Relaxed structures: Cmcm BaZnOS(110) on P-4m2 CdZnTe2(100) [zincblende (110)]

2 cells of BaZnOS(110) on 3 of CdZnTe2(100), with [001] along [001]; the film is strained by +4.7% and −1.0% in the plane and −0.3% along its normal. The learned potential PET-MAD placed the film on the substrate, for up to three pairs of terminations. DFT then relaxed up to 6 Å on each side of the interface, with the rest of the substrate held and the rest of the film rigid, and the same atoms of each slab alone.

The interface (20 Ba, 15 Cd, 20 O, 20 S, 30 Te and 35 Zn atoms), relaxed in r2SCAN+rVV10:
140
Lattice="0 6.3806 0 -13.2915 0 0 0 0 53.76" pbc="T T F"
Te -11.08 4.465 6.992
Te -6.65 4.465 6.992
Te -2.219 4.465 6.992
Cd -8.865 5.92 7.711
Cd -4.434 5.92 7.711
Cd -0.004 5.92 7.711
Zn -11.079 3.23 9.297
Zn -6.648 3.23 9.297
Zn -2.218 3.23 9.297
Te -8.864 1.747 9.357
Te -4.434 1.747 9.357
Te -0.003 1.747 9.357
Cd -8.861 0 11.561
Cd -4.431 0 11.561
Cd 0 0 11.561
Te -11.076 4.653 11.561
Te -6.646 4.653 11.561
Te -2.215 4.653 11.561
Te -8.861 1.727 13.776
Te -4.431 1.727 13.776
Te 0 1.727 13.776
Zn -11.076 3.19 13.776
Zn -6.646 3.19 13.776
Zn -2.215 3.19 13.776
Cd -8.861 0 15.991
Cd -4.431 0 15.991
Cd 0 0 15.991
Te -11.076 4.653 15.991
Te -6.646 4.653 15.991
Te -2.215 4.653 15.991
Te -8.861 1.727 18.206
Te -4.431 1.727 18.206
Te 0 1.727 18.206
Zn -11.076 3.19 18.206
Zn -6.646 3.19 18.206
Zn -2.215 3.19 18.206
Cd -8.861 0 20.422
Cd -4.431 0 20.422
Cd 0 0 20.422
Te -11.076 4.653 20.422
Te -6.646 4.653 20.422
Te -2.215 4.653 20.422
Te -13.244 1.802 22.535
Zn -2.251 3.104 22.53
Te -4.501 1.721 22.643
Zn -10.975 3.206 22.651
Zn -6.733 3.214 22.69
Te -8.858 1.628 22.767
Cd -13.181 0.007 24.63
Te -2.156 4.74 24.573
Cd -4.535 6.177 24.706
Te -11.039 4.663 24.889
Te -6.779 4.619 25.01
Cd -8.921 0.138 25.249
Zn -2.077 2.759 26.152
Te -4.205 1.577 26.856
Te -0.058 1.464 26.974
Zn -11.37 3.274 27.098
Zn -6.4 3.046 27.169
Te -8.934 1.942 27.42
O -5.769 3.548 28.947
O -11.79 3.798 28.917
Zn -12.826 5.467 28.93
Zn -6.484 5.313 29.126
Zn -4.47 2.013 29.428
Zn -10.766 2.083 29.512
O -5.559 0.448 29.669
O -11.905 0.574 29.658
S -1.469 5.268 30.17
S -8.367 5.248 30.309
Ba -0.529 2.117 30.56
Ba -7.326 2.066 30.691
Ba -4.382 5.384 31.446
S -3.557 2.231 31.547
Ba -11.108 5.369 31.503
S -10.192 2.25 31.75
Zn -7.551 5.324 32.475
Zn -0.918 5.334 32.451
O -6.412 0.548 32.922
O -13.118 0.574 32.908
O -13.116 3.727 32.886
O -6.405 3.744 32.882
Zn -11.941 2.155 33.235
Zn -5.252 2.156 33.197
S -9.318 5.361 34.025
S -2.672 5.361 34.025
Ba -8.293 2.172 34.338
Ba -1.648 2.172 34.338
Ba -12.316 5.369 35.147
Ba -5.67 5.369 35.147
S -11.292 2.181 35.461
S -4.646 2.181 35.461
Zn -8.716 5.36 36.257
Zn -2.07 5.36 36.257
O -7.553 0.579 36.617
O -0.907 0.579 36.617
O -7.552 3.771 36.616
O -0.906 3.771 36.616
Zn -13.033 2.179 36.978
Zn -6.387 2.179 36.978
S -10.458 5.361 37.774
S -3.812 5.361 37.774
Ba -9.433 2.172 38.087
Ba -2.788 2.172 38.087
Ba -6.81 5.369 38.896
Ba -0.165 5.369 38.896
S -12.432 2.181 39.209
S -5.786 2.181 39.209
Zn -9.856 5.36 40.005
Zn -3.21 5.36 40.005
O -8.693 0.579 40.366
O -2.047 0.579 40.366
O -8.692 3.771 40.364
O -2.046 3.771 40.364
Zn -7.527 2.179 40.726
Zn -0.882 2.179 40.726
S -11.631 5.365 41.499
S -4.986 5.365 41.499
Ba -10.585 2.175 41.845
Ba -3.939 2.175 41.845
Ba -7.966 5.369 42.623
Ba -1.32 5.369 42.623
S -6.978 2.178 42.988
S -0.332 2.178 42.988
Zn -11.092 5.367 43.745
Zn -4.446 5.367 43.745
O -9.862 0.55 44.057
O -3.216 0.55 44.057
O -9.87 3.799 44.056
O -3.225 3.799 44.056
Zn -8.767 2.178 44.53
Zn -2.121 2.178 44.53
S -12.586 5.37 45.499
S -5.941 5.37 45.499
Ba -11.906 2.183 45.572
Ba -5.26 2.183 45.572
Ba -9.025 5.369 46.211
Ba -2.38 5.369 46.211
S -8.56 2.177 46.783
S -1.914 2.177 46.783

The strained slab of Cmcm BaZnOS(110) alone (20 Ba, 20 O, 20 S and 20 Zn atoms), relaxed in r2SCAN+rVV10:
80
Lattice="0 6.3806 0 -13.2915 0 0 0 0 30.72" pbc="T T F"
Zn -12.944 5.364 6.518
Zn -6.298 5.366 6.517
O -12.062 0.598 6.852
O -5.416 0.6 6.851
O -12.059 3.751 6.853
O -5.413 3.752 6.853
Zn -11.089 2.174 7.074
Zn -4.444 2.175 7.073
S -8.269 5.364 7.621
S -1.623 5.363 7.621
Ba -7.29 2.176 8.028
Ba -0.645 2.174 8.027
Ba -11.069 5.363 8.875
Ba -4.423 5.363 8.875
S -10.142 2.171 9.159
S -3.497 2.171 9.158
Zn -7.569 5.36 9.87
Zn -0.923 5.36 9.87
O -13.095 0.586 10.293
O -6.449 0.586 10.294
O -13.101 3.749 10.288
O -6.455 3.748 10.287
Zn -11.931 2.171 10.642
Zn -5.286 2.171 10.642
S -9.322 5.359 11.448
S -2.676 5.359 11.448
Ba -8.297 2.169 11.761
Ba -1.651 2.169 11.761
Ba -12.32 5.367 12.57
Ba -5.674 5.367 12.57
S -11.296 2.179 12.883
S -4.65 2.179 12.883
Zn -8.72 5.357 13.679
Zn -2.074 5.357 13.679
O -7.557 0.577 14.04
O -0.911 0.577 14.04
O -7.556 3.768 14.038
O -0.91 3.768 14.038
Zn -13.037 2.177 14.4
Zn -6.391 2.177 14.4
S -10.462 5.359 15.196
S -3.816 5.359 15.196
Ba -9.437 2.169 15.509
Ba -2.791 2.169 15.509
Ba -6.814 5.367 16.319
Ba -0.169 5.367 16.319
S -12.436 2.179 16.632
S -5.79 2.179 16.632
Zn -9.86 5.357 17.428
Zn -3.214 5.357 17.428
O -8.697 0.577 17.788
O -2.051 0.577 17.788
O -8.696 3.768 17.787
O -2.05 3.768 17.787
Zn -7.531 2.177 18.149
Zn -0.886 2.177 18.149
S -11.635 5.363 18.922
S -4.989 5.363 18.922
Ba -10.588 2.172 19.268
Ba -3.943 2.172 19.268
Ba -7.97 5.366 20.046
Ba -1.324 5.366 20.046
S -6.982 2.175 20.411
S -0.336 2.175 20.411
Zn -11.096 5.365 21.167
Zn -4.45 5.365 21.167
O -9.866 0.548 21.479
O -3.22 0.548 21.479
O -9.874 3.797 21.479
O -3.228 3.797 21.479
Zn -8.771 2.175 21.953
Zn -2.125 2.175 21.953
S -12.59 5.367 22.921
S -5.945 5.367 22.921
Ba -11.91 2.18 22.994
Ba -5.264 2.18 22.994
Ba -9.029 5.367 23.634
Ba -2.384 5.367 23.634
S -8.564 2.174 24.206
S -1.918 2.174 24.206

The interface (20 Ba, 15 Cd, 20 O, 20 S, 30 Te and 35 Zn atoms), relaxed in r2SCAN+rVV10:
140
Lattice="0 6.3806 0 -13.2915 0 0 0 0 53.76" pbc="T T F"
Te -8.863 1.645 6.927
Te -4.432 1.645 6.927
Te -0.002 1.645 6.927
Zn -11.079 2.778 7.716
Zn -6.649 2.778 7.716
Zn -2.219 2.778 7.716
Cd -13.29 0.088 9.271
Cd -8.86 0.088 9.271
Cd -4.429 0.088 9.271
Te -11.077 4.718 9.441
Te -6.646 4.718 9.441
Te -2.216 4.718 9.441
Te -8.861 1.727 11.596
Te -4.431 1.727 11.596
Te 0 1.727 11.596
Zn -11.076 3.19 11.596
Zn -6.646 3.19 11.596
Zn -2.215 3.19 11.596
Cd -8.861 0 13.811
Cd -4.431 0 13.811
Cd 0 0 13.811
Te -11.076 4.653 13.811
Te -6.646 4.653 13.811
Te -2.215 4.653 13.811
Te -8.861 1.727 16.026
Te -4.431 1.727 16.026
Te 0 1.727 16.026
Zn -11.076 3.19 16.026
Zn -6.646 3.19 16.026
Zn -2.215 3.19 16.026
Cd -8.861 0 18.242
Cd -4.431 0 18.242
Cd 0 0 18.242
Te -11.076 4.653 18.242
Te -6.646 4.653 18.242
Te -2.215 4.653 18.242
Te -8.861 1.727 20.457
Te -4.431 1.727 20.457
Te 0 1.727 20.457
Zn -11.076 3.19 20.457
Zn -6.646 3.19 20.457
Zn -2.215 3.19 20.457
Te -11.008 4.74 22.553
Te -2.303 4.666 22.644
Cd -0.038 6.288 22.578
Cd -8.734 0.028 22.691
Cd -4.5 0.098 22.771
Te -6.605 4.603 22.766
Te -13.242 1.79 24.657
Zn -11.011 3.232 24.67
Zn -2.259 3.072 24.759
Te -8.831 1.751 24.913
Te -4.489 1.72 25.11
Zn -6.676 3.304 25.141
Cd -13.106 6.064 26.336
Te -1.985 4.54 26.914
Te -11.05 4.397 26.963
Cd -9.029 0.015 27.056
Cd -4.26 6.12 27.154
Te -6.716 4.734 27.4
Zn -10.664 2.05 29.053
O -3.449 0.209 29.207
O -9.633 0.388 29.163
Zn -4.266 1.942 29.218
Zn -2.257 5.023 29.548
Zn -8.642 5.081 29.631
O -9.732 3.541 29.744
O -3.343 3.457 29.748
S -12.614 1.853 30.228
S -6.172 1.824 30.357
Ba -11.648 5.093 30.64
Ba -5.124 5.047 30.76
Ba -2.202 1.924 31.507
Ba -8.907 1.935 31.577
S -1.328 5.155 31.672
S -7.977 5.184 31.84
Zn -12.022 1.909 32.516
Zn -5.361 1.893 32.54
O -10.921 0.298 32.937
O -4.218 0.306 32.947
O -10.928 3.525 32.971
O -4.23 3.497 32.99
Zn -9.748 5.104 33.303
Zn -3.059 5.096 33.271
S -7.125 1.922 34.097
S -0.479 1.922 34.097
Ba -12.746 5.114 34.41
Ba -6.101 5.114 34.41
Ba -10.124 1.931 35.219
Ba -3.478 1.931 35.219
S -9.099 5.123 35.532
S -2.454 5.123 35.532
Zn -13.169 1.921 36.328
Zn -6.523 1.921 36.328
O -12.005 0.332 36.688
O -5.359 0.332 36.688
O -12.006 3.521 36.689
O -5.36 3.521 36.689
Zn -10.841 5.121 37.05
Zn -4.195 5.121 37.05
S -8.265 1.922 37.846
S -1.619 1.922 37.846
Ba -7.24 5.114 38.159
Ba -0.595 5.114 38.159
Ba -11.263 1.931 38.968
Ba -4.618 1.931 38.968
S -10.239 5.123 39.281
S -3.594 5.123 39.281
Zn -7.663 1.921 40.077
Zn -1.017 1.921 40.077
O -13.145 0.332 40.436
O -6.499 0.332 40.436
O -13.146 3.521 40.438
O -6.5 3.521 40.438
Zn -11.98 5.121 40.798
Zn -5.335 5.121 40.798
S -9.438 1.927 41.571
S -2.793 1.927 41.571
Ba -8.392 5.117 41.917
Ba -1.746 5.117 41.917
Ba -12.419 1.93 42.695
Ba -5.773 1.93 42.695
S -11.431 5.12 43.06
S -4.785 5.12 43.06
Zn -8.899 1.929 43.816
Zn -2.253 1.929 43.816
O -7.678 0.36 44.128
O -1.032 0.36 44.128
O -7.669 3.492 44.129
O -1.023 3.492 44.129
Zn -13.22 5.12 44.602
Zn -6.574 5.12 44.602
S -10.394 1.931 45.571
S -3.748 1.931 45.571
Ba -9.713 5.125 45.644
Ba -3.067 5.125 45.644
Ba -6.833 1.931 46.283
Ba -0.187 1.931 46.283
S -13.013 5.119 46.855
S -6.367 5.119 46.855

The interface (20 Ba, 15 Cd, 20 O, 20 S, 30 Te and 35 Zn atoms), relaxed in r2SCAN+rVV10:
140
Lattice="0 6.3806 0 -13.2915 0 0 0 0 53.76" pbc="T T F"
Te -8.863 1.645 6.764
Te -4.432 1.645 6.764
Te -0.002 1.645 6.764
Zn -11.079 2.778 7.553
Zn -6.649 2.778 7.553
Zn -2.219 2.778 7.553
Cd -13.29 0.088 9.108
Cd -8.86 0.088 9.108
Cd -4.429 0.088 9.108
Te -11.077 4.718 9.277
Te -6.646 4.718 9.277
Te -2.216 4.718 9.277
Te -8.861 1.727 11.433
Te -4.431 1.727 11.433
Te 0 1.727 11.433
Zn -11.076 3.19 11.433
Zn -6.646 3.19 11.433
Zn -2.215 3.19 11.433
Cd -8.861 0 13.648
Cd -4.431 0 13.648
Cd 0 0 13.648
Te -11.076 4.653 13.648
Te -6.646 4.653 13.648
Te -2.215 4.653 13.648
Te -8.861 1.727 15.863
Te -4.431 1.727 15.863
Te 0 1.727 15.863
Zn -11.076 3.19 15.863
Zn -6.646 3.19 15.863
Zn -2.215 3.19 15.863
Cd -8.861 0 18.078
Cd -4.431 0 18.078
Cd 0 0 18.078
Te -11.076 4.653 18.078
Te -6.646 4.653 18.078
Te -2.215 4.653 18.078
Te -8.861 1.727 20.294
Te -4.431 1.727 20.294
Te 0 1.727 20.294
Zn -11.076 3.19 20.294
Zn -6.646 3.19 20.294
Zn -2.215 3.19 20.294
Te -11.013 4.725 22.371
Te -2.295 4.699 22.461
Cd -0.019 6.32 22.455
Cd -8.763 0.058 22.577
Cd -4.508 0.084 22.587
Te -6.628 4.625 22.577
Zn -10.976 3.129 24.446
Te -0.021 1.841 24.531
Zn -2.312 3.201 24.628
Te -8.781 1.746 24.842
Te -4.502 1.735 24.886
Zn -6.664 3.368 24.957
Cd -0.113 6.13 26.251
Te -11.059 4.771 26.423
Te -2.147 4.471 26.883
Cd -4.292 0.011 27.116
Cd -8.965 0.117 27.158
Te -6.712 4.736 27.24
S -3.292 0.642 29.385
S -9.683 0.681 29.514
Ba -10.762 3.682 29.513
Ba -4.216 3.681 29.487
Zn -7.12 3.834 30.614
Zn -0.458 3.775 30.634
O -12.622 2.25 30.784
O -12.573 5.253 30.809
Zn -11.562 0.559 30.869
Zn -4.948 0.601 30.946
O -6.003 2.304 30.89
O -5.952 5.293 30.956
S -8.941 3.841 31.915
S -2.298 3.804 31.877
Ba -1.255 0.6 32.037
Ba -7.875 0.637 32.107
Ba -11.863 3.804 33.141
Ba -5.234 3.824 33.141
S -10.933 0.617 33.226
S -4.25 0.637 33.272
Zn -8.287 3.815 34.144
Zn -1.648 3.809 34.132
O -7.158 2.218 34.494
O -0.496 2.227 34.468
O -7.144 5.399 34.512
O -0.501 5.402 34.462
Zn -12.625 0.626 34.825
Zn -5.979 0.626 34.825
S -10.049 3.808 35.621
S -3.404 3.808 35.621
Ba -9.025 0.618 35.934
Ba -2.379 0.618 35.934
Ba -13.048 3.816 36.743
Ba -6.402 3.816 36.743
S -12.024 0.628 37.056
S -5.378 0.628 37.056
Zn -9.447 3.807 37.852
Zn -2.802 3.807 37.852
O -8.283 2.218 38.211
O -1.638 2.218 38.211
O -8.284 5.406 38.213
O -1.639 5.406 38.213
Zn -7.119 0.626 38.573
Zn -0.473 0.626 38.573
S -11.189 3.808 39.369
S -4.543 3.808 39.369
Ba -10.165 0.618 39.683
Ba -3.519 0.618 39.683
Ba -7.542 3.816 40.492
Ba -0.896 3.816 40.492
S -13.164 0.628 40.805
S -6.518 0.628 40.805
Zn -10.587 3.807 41.601
Zn -3.942 3.807 41.601
O -9.423 2.218 41.96
O -2.777 2.218 41.96
O -9.424 5.406 41.962
O -2.778 5.406 41.962
Zn -8.287 0.622 42.284
Zn -1.642 0.622 42.284
S -12.319 3.811 43.151
S -5.674 3.811 43.151
Ba -11.38 0.621 43.255
Ba -4.734 0.621 43.255
S -7.609 0.621 44.529
S -0.964 0.621 44.529
Ba -8.678 3.816 44.465
Ba -2.032 3.816 44.465
Zn -11.753 3.816 45.512
Zn -5.107 3.816 45.512
O -10.651 2.109 45.608
O -4.005 2.109 45.608
O -10.656 5.525 45.602
O -4.011 5.525 45.602
Zn -9.498 0.627 45.665
Zn -2.852 0.627 45.665
Ba -12.434 0.626 46.985
Ba -5.788 0.626 46.985
S -6.769 3.811 47.013
S -0.123 3.811 47.013

The strained slab of Cmcm BaZnOS(110) alone (20 Ba, 20 O, 20 S and 20 Zn atoms), relaxed in r2SCAN+rVV10:
80
Lattice="0 6.3806 0 -13.2915 0 0 0 0 30.72" pbc="T T F"
S -9.814 0.629 6.553
S -3.168 0.629 6.553
Ba -10.809 3.82 6.594
Ba -4.163 3.821 6.594
Zn -7.09 3.82 7.918
Zn -0.445 3.819 7.918
O -12.569 2.34 7.977
O -5.924 2.34 7.978
O -12.569 5.298 7.975
O -5.923 5.298 7.975
Zn -11.486 0.628 8.055
Zn -4.84 0.629 8.055
S -8.982 3.82 9.04
S -2.336 3.82 9.04
Ba -7.905 0.631 9.113
Ba -1.259 0.63 9.114
Ba -11.847 3.818 10.327
Ba -5.202 3.818 10.327
S -10.913 0.626 10.419
S -4.267 0.626 10.42
Zn -8.293 3.817 11.29
Zn -1.647 3.816 11.29
O -7.145 2.24 11.637
O -0.499 2.24 11.637
O -7.142 5.391 11.644
O -0.497 5.391 11.643
Zn -12.633 0.629 11.974
Zn -5.988 0.629 11.974
S -10.058 3.811 12.77
S -3.412 3.811 12.77
Ba -9.033 0.622 13.083
Ba -2.388 0.622 13.083
Ba -13.056 3.819 13.892
Ba -6.41 3.819 13.892
S -12.032 0.631 14.205
S -5.386 0.631 14.205
Zn -9.456 3.81 15.001
Zn -2.81 3.81 15.001
O -8.292 2.221 15.36
O -1.646 2.221 15.36
O -8.293 5.41 15.362
O -1.647 5.41 15.362
Zn -7.127 0.629 15.722
Zn -0.482 0.629 15.722
S -11.198 3.811 16.518
S -4.552 3.811 16.518
Ba -10.173 0.622 16.831
Ba -3.527 0.622 16.831
Ba -7.55 3.819 17.64
Ba -0.905 3.819 17.64
S -13.172 0.631 17.954
S -6.526 0.631 17.954
Zn -10.596 3.81 18.75
Zn -3.95 3.81 18.75
O -9.432 2.221 19.109
O -2.786 2.221 19.109
O -9.433 5.41 19.11
O -2.787 5.41 19.11
Zn -8.296 0.625 19.433
Zn -1.65 0.625 19.433
S -12.328 3.814 20.299
S -5.682 3.814 20.299
Ba -11.388 0.625 20.404
Ba -4.742 0.625 20.404
Ba -8.687 3.82 21.614
Ba -2.041 3.82 21.614
S -7.618 0.624 21.678
S -0.972 0.624 21.678
Zn -11.761 3.819 22.661
Zn -5.115 3.819 22.661
Zn -9.506 0.63 22.814
Zn -2.861 0.63 22.814
O -10.66 2.112 22.757
O -4.014 2.112 22.757
O -10.665 5.528 22.751
O -4.019 5.528 22.751
Ba -12.443 0.63 24.134
Ba -5.797 0.63 24.134
S -6.777 3.815 24.162
S -0.131 3.815 24.162
